Relaxed structures: Fm-3m Al(111) on C2/m SrBi2O4(100)

15 cells of Al(111) on 4 of SrBi2O4(100), with [10-1] along [010]; the film is strained by +2.8% and −0.9% in the plane and −0.5% along its normal. The learned potential PET-MAD placed the film on the substrate, for up to three pairs of terminations. DFT then relaxed up to 6 Å on each side of the interface, with the rest of the substrate held and the rest of the film rigid, and the same atoms of each slab alone.

The interface (Al90Bi32O64Sr16), relaxed in r2SCAN+rVV10:
202
Lattice="-8.6748 0 0 -4.3374 -12.0713 0 0 0 44.8" pbc="T T F"
Bi -10.843 -8.97 6.984
Bi -6.505 -8.97 6.984
Bi -6.505 -2.934 6.984
Bi -2.168 -2.934 6.984
O -8.671 -8.337 7.282
O -4.334 -8.337 7.282
O -10.841 -6.861 7.328
O -6.504 -6.861 7.328
O -8.671 -2.301 7.282
O -4.334 -2.301 7.282
O -6.504 -0.825 7.328
O -2.167 -0.825 7.328
Bi -8.675 -6.177 7.41
Bi -4.338 -6.177 7.41
Bi -8.675 -0.142 7.41
Bi -4.338 -0.142 7.41
O -10.841 -9.689 8.879
O -6.504 -9.689 8.879
O -6.504 -3.653 8.879
O -2.166 -3.653 8.879
O -8.674 -6.228 9.423
O -4.337 -6.228 9.423
O -8.674 -0.193 9.423
O -4.337 -0.193 9.423
Sr -8.674 -8.643 10.042
Sr -4.336 -8.643 10.042
Sr -8.674 -2.608 10.042
Sr -4.336 -2.608 10.042
Sr -10.842 -11.514 10.564
Sr -6.505 -11.514 10.564
Sr -6.505 -5.479 10.564
Sr -2.167 -5.479 10.564
O -10.844 -7.883 11.192
O -6.506 -7.883 11.192
O -6.506 -1.847 11.192
O -2.169 -1.847 11.192
O -8.675 -10.474 11.732
O -4.337 -10.474 11.732
O -8.675 -4.438 11.732
O -4.337 -4.438 11.732
Bi -10.844 -7.959 13.207
Bi -6.506 -7.959 13.207
Bi -6.506 -1.923 13.207
Bi -2.169 -1.923 13.207
O -10.844 -11.827 13.36
O -6.506 -11.827 13.36
O -8.675 -7.274 13.354
O -4.337 -7.274 13.354
O -6.506 -5.791 13.36
O -2.169 -5.791 13.36
O -8.675 -1.239 13.354
O -4.337 -1.239 13.354
Bi -8.675 -11.18 13.646
Bi -4.337 -11.18 13.646
Bi -8.675 -5.145 13.646
Bi -4.337 -5.145 13.646
Bi -8.675 -8.285 16.535
Bi -4.337 -8.285 16.535
Bi -8.675 -2.25 16.535
Bi -4.337 -2.25 16.535
O -10.844 -7.639 16.822
O -6.506 -7.639 16.822
O -8.675 -6.155 16.828
O -4.337 -6.155 16.828
O -6.506 -1.603 16.822
O -2.169 -1.603 16.822
O -8.675 -0.12 16.828
O -4.337 -0.12 16.828
Bi -10.844 -11.507 16.974
Bi -6.506 -11.507 16.974
Bi -6.506 -5.471 16.974
Bi -2.169 -5.471 16.974
O -8.675 -8.992 18.449
O -4.337 -8.992 18.449
O -8.675 -2.956 18.449
O -4.337 -2.956 18.449
O -10.821 -11.562 18.983
O -6.518 -11.547 18.983
O -6.519 -5.57 18.977
O -2.168 -5.564 18.987
Sr -6.496 -8.003 19.582
Sr -6.521 -1.902 19.641
Sr -2.141 -1.898 19.614
Sr -10.868 -7.937 19.67
Sr -8.671 -10.844 20.103
Sr -4.326 -10.826 20.081
Sr -8.664 -4.835 20.142
Sr -4.37 -4.783 20.139
O -4.316 -1.19 20.668
O -8.555 -7.274 20.824
O -4.461 -7.183 20.753
O -8.662 -1.082 20.806
O -6.547 -3.776 21.289
O -2.205 -3.684 21.3
O -6.256 -9.78 21.388
O -11.054 -9.748 21.391
O -10.903 -6.593 22.57
O -8.625 -11.145 22.702
Bi -4.292 -1.258 22.678
O -6.499 -0.576 22.653
O -2.081 -0.562 22.704
Bi -8.792 -7.278 22.845
Bi -4.304 -7.314 22.763
O -4.46 -5.153 22.817
O -8.689 -5.124 22.813
Bi -8.648 -1.375 22.813
Bi -2.223 -4.507 23.162
Bi -10.733 -10.586 23.251
Bi -6.545 -10.568 23.259
Bi -6.538 -4.378 23.267
O -6.633 -6.624 23.787
O -4.246 -11.438 23.895
Al -6.728 -6.722 25.605
Al -4.153 -11.505 25.727
Al -9.789 -11.504 26.428
Al -11.251 -9.113 26.432
Al -8.298 -9.05 26.411
Al -9.745 -6.686 26.397
Al -8.294 -4.314 26.437
Al -4.01 -1.882 26.42
Al -1.104 -1.851 26.429
Al -6.915 -1.827 26.397
Al -6.917 -11.538 26.489
Al -5.426 -9.069 26.457
Al -3.958 -6.66 26.451
Al -5.437 -4.291 26.47
Al -2.527 -4.251 26.501
Al -11.232 -10.712 28.734
Al -8.322 -10.705 28.747
Al -5.405 -10.719 28.73
Al -9.749 -8.289 28.733
Al -6.867 -8.281 28.733
Al -3.981 -8.296 28.736
Al -8.296 -5.895 28.726
Al -5.446 -5.897 28.724
Al -6.88 -3.465 28.733
Al -5.445 -1.053 28.728
Al -2.532 -1.062 28.742
Al -8.319 -1.033 28.706
Al -2.526 -5.885 28.758
Al -9.745 -3.463 28.756
Al -3.994 -3.465 28.765
Al -9.748 -9.919 31.023
Al -6.857 -9.919 31.023
Al -3.965 -9.919 31.023
Al -11.194 -7.505 31.023
Al -8.303 -7.505 31.023
Al -5.411 -7.505 31.023
Al -9.748 -5.09 31.023
Al -6.857 -5.09 31.023
Al -3.965 -5.09 31.023
Al -8.303 -2.676 31.023
Al -5.411 -2.676 31.023
Al -2.519 -2.676 31.023
Al -6.857 -0.262 31.023
Al -3.965 -0.262 31.023
Al -1.074 -0.262 31.023
Al -12.64 -11.528 33.308
Al -9.748 -11.528 33.308
Al -6.857 -11.528 33.308
Al -11.194 -9.114 33.308
Al -8.303 -9.114 33.308
Al -5.411 -9.114 33.308
Al -9.748 -6.7 33.308
Al -6.857 -6.7 33.308
Al -3.965 -6.7 33.308
Al -8.303 -4.286 33.308
Al -5.411 -4.286 33.308
Al -2.519 -4.286 33.308
Al -6.857 -1.871 33.308
Al -3.965 -1.871 33.308
Al -1.074 -1.871 33.308
Al -11.192 -10.746 35.588
Al -8.3 -10.746 35.588
Al -5.409 -10.746 35.588
Al -9.746 -8.332 35.588
Al -6.854 -8.332 35.588
Al -3.963 -8.332 35.588
Al -8.3 -5.918 35.588
Al -5.409 -5.918 35.588
Al -2.517 -5.918 35.588
Al -9.746 -3.503 35.588
Al -6.854 -3.503 35.588
Al -3.963 -3.503 35.588
Al -8.3 -1.089 35.588
Al -5.409 -1.089 35.588
Al -2.517 -1.089 35.588
Al -9.748 -9.952 37.894
Al -6.856 -9.952 37.894
Al -3.965 -9.952 37.894
Al -11.194 -7.538 37.894
Al -8.302 -7.538 37.894
Al -5.411 -7.538 37.894
Al -9.748 -5.123 37.894
Al -6.856 -5.123 37.894
Al -3.965 -5.123 37.894
Al -8.302 -2.709 37.894
Al -5.411 -2.709 37.894
Al -2.519 -2.709 37.894
Al -6.856 -0.295 37.894
Al -3.965 -0.295 37.894
Al -1.073 -0.295 37.894

The strained slab of Fm-3m Al(111) alone (Al90), relaxed in r2SCAN+rVV10:
90
Lattice="-8.6748 0 0 -4.3374 -12.0713 0 0 0 25.6" pbc="T T F"
Al -12.662 -11.48 7.072
Al -9.77 -11.48 7.072
Al -6.878 -11.48 7.072
Al -11.216 -9.066 7.072
Al -8.324 -9.066 7.072
Al -5.433 -9.066 7.072
Al -9.77 -6.652 7.072
Al -6.878 -6.652 7.072
Al -3.987 -6.652 7.072
Al -8.324 -4.238 7.072
Al -5.433 -4.238 7.072
Al -2.541 -4.238 7.072
Al -6.878 -1.823 7.072
Al -3.987 -1.823 7.072
Al -1.095 -1.823 7.072
Al -11.212 -10.682 9.378
Al -8.32 -10.682 9.378
Al -5.429 -10.682 9.378
Al -9.766 -8.268 9.378
Al -6.875 -8.268 9.378
Al -3.983 -8.268 9.378
Al -8.32 -5.854 9.378
Al -5.429 -5.854 9.378
Al -2.537 -5.854 9.378
Al -9.766 -3.44 9.378
Al -6.875 -3.44 9.378
Al -3.983 -3.44 9.378
Al -8.32 -1.025 9.378
Al -5.429 -1.025 9.378
Al -2.537 -1.025 9.378
Al -9.768 -9.897 11.657
Al -6.876 -9.897 11.657
Al -3.984 -9.897 11.657
Al -11.213 -7.482 11.657
Al -8.322 -7.482 11.657
Al -5.43 -7.482 11.657
Al -9.768 -5.068 11.657
Al -6.876 -5.068 11.657
Al -3.984 -5.068 11.657
Al -8.322 -2.654 11.657
Al -5.43 -2.654 11.657
Al -2.539 -2.654 11.657
Al -6.876 -0.24 11.657
Al -3.984 -0.24 11.657
Al -1.093 -0.24 11.657
Al -12.659 -11.506 13.941
Al -9.768 -11.506 13.941
Al -6.876 -11.506 13.941
Al -11.213 -9.092 13.941
Al -8.322 -9.092 13.941
Al -5.43 -9.092 13.941
Al -9.768 -6.678 13.941
Al -6.876 -6.678 13.941
Al -3.984 -6.678 13.941
Al -8.322 -4.263 13.941
Al -5.43 -4.263 13.941
Al -2.539 -4.263 13.941
Al -6.876 -1.849 13.941
Al -3.984 -1.849 13.941
Al -1.093 -1.849 13.941
Al -11.211 -10.724 16.221
Al -8.319 -10.724 16.221
Al -5.428 -10.724 16.221
Al -9.765 -8.31 16.221
Al -6.873 -8.31 16.221
Al -3.982 -8.31 16.221
Al -8.319 -5.896 16.221
Al -5.428 -5.896 16.221
Al -2.536 -5.896 16.221
Al -9.765 -3.481 16.221
Al -6.873 -3.481 16.221
Al -3.982 -3.481 16.221
Al -8.319 -1.067 16.221
Al -5.428 -1.067 16.221
Al -2.536 -1.067 16.221
Al -9.767 -9.93 18.528
Al -6.875 -9.93 18.528
Al -3.984 -9.93 18.528
Al -11.213 -7.516 18.528
Al -8.321 -7.516 18.528
Al -5.43 -7.516 18.528
Al -9.767 -5.101 18.528
Al -6.875 -5.101 18.528
Al -3.984 -5.101 18.528
Al -8.321 -2.687 18.528
Al -5.43 -2.687 18.528
Al -2.538 -2.687 18.528
Al -6.875 -0.273 18.528
Al -3.984 -0.273 18.528
Al -1.092 -0.273 18.528
